Relaxed structures from a DFT study of a free-standing 1.07 nm thick (001) film of TiSi2 (Fddd); with a the shortest axis and c the longest, 5 atomic layers, with 5.1 N atoms/nm² adsorbed in an ordered layer on the top face

They can include metastable forms, forms that only their symmetry keeps from distorting, and reference structures, such as a clean host or a free molecule. Many lattices were held, and may come from another functional.

A film (1 N, 10 Si and 5 Ti atoms), relaxed in PBEsol:
16
Lattice="4.7607 0 0 -2.3597 4.1347 0 0 0 23.5" pbc="T T F"
Si 1.212 0.646 7.539
Ti -1.185 2.093 7.511
Si 1.185 3.538 7.539
Ti 1.186 2.094 9.649
Si 3.588 0.709 9.655
Si -1.215 3.478 9.655
Ti 2.36 0.035 11.761
Si -0.035 1.417 11.803
Si 2.391 2.792 11.804
Si 2.35 1.404 13.878
Si -0.012 2.808 13.875
Ti 4.732 0.039 14.005
Ti 3.565 2.08 15.958
Si 0.936 3.285 16.048
Si 1.462 0.828 16.052
N 4.715 0.066 16.342

A film (1 N, 10 Si and 5 Ti atoms), relaxed in PBEsol:
16
Lattice="4.7607 0 0 -2.3597 4.1347 0 0 0 23.5" pbc="T T F"
Si 1.173 0.583 7.538
Ti 3.536 2.064 7.525
Si 1.156 3.544 7.536
Ti 1.142 2.064 9.618
Si 3.534 0.68 9.661
Si -1.252 3.448 9.665
Si -0.073 1.401 11.776
Si 2.35 2.724 11.786
Ti -0.039 4.134 11.788
Si 2.289 1.384 13.936
Si -0.03 2.741 13.899
Ti 2.319 4.128 13.887
Si 1.245 0.518 16.031
Si 1.063 3.523 16.044
Ti -1.144 2.025 16.087
N 0.891 1.995 16.895

A film (1 N, 10 Si and 5 Ti atoms), relaxed in r2SCAN:
16
Lattice="4.7607 0 0 -2.3597 4.1347 0 0 0 23.5" pbc="T T F"
Si 1.206 0.562 7.506
Ti 3.571 2.062 7.496
Si 1.18 3.565 7.513
Si 3.593 0.673 9.644
Ti 1.19 2.062 9.585
Si -1.213 3.453 9.639
Si -0.027 1.407 11.768
Si 2.41 2.714 11.758
Ti 0.009 4.125 11.767
Si 2.342 1.382 13.886
Si 0.044 2.741 13.921
Ti -2.356 4.129 13.874
Si 1.269 0.6 16.043
Si 1.066 3.604 16.032
Ti 3.475 2.1 16.071
N 1.392 2.124 16.882

A film (1 N, 10 Si and 5 Ti atoms), relaxed in PBEsol:
16
Lattice="4.7607 0 0 -2.3597 4.1347 0 0 0 23.5" pbc="T T F"
Si 1.173 0.616 7.557
Ti 3.529 2.11 7.55
Si 1.149 3.603 7.556
Ti 1.133 2.111 9.63
Si 3.525 0.728 9.681
Si -1.26 3.493 9.682
Ti 2.31 0.05 11.796
Si -0.087 1.448 11.799
Si 2.351 2.77 11.803
Ti 4.7 0.037 13.921
Si -0.029 2.81 13.914
Si 2.323 1.408 13.95
Si 1.079 0.944 16.032
Si 1.115 3.422 16.038
Ti -1.215 2.271 16.086
N -0.289 3.968 16.967

A film (1 N, 10 Si and 5 Ti atoms), relaxed in r2SCAN:
16
Lattice="4.7607 0 0 -2.3597 4.1347 0 0 0 23.5" pbc="T T F"
Si 1.151 0.58 7.542
Si 1.127 3.644 7.539
Ti 3.517 2.113 7.561
Ti 1.135 2.114 9.612
Si 3.533 0.723 9.68
Si -1.262 3.501 9.681
Ti 2.313 0.05 11.796
Si -0.09 1.455 11.798
Si 2.359 2.768 11.8
Ti 4.697 0.039 13.923
Si -0.019 2.804 13.92
Si 2.308 1.416 13.954
Si 1.087 0.939 16.044
Ti -1.219 2.252 16.094
Si 1.121 3.392 16.058
N -0.252 4.001 16.962
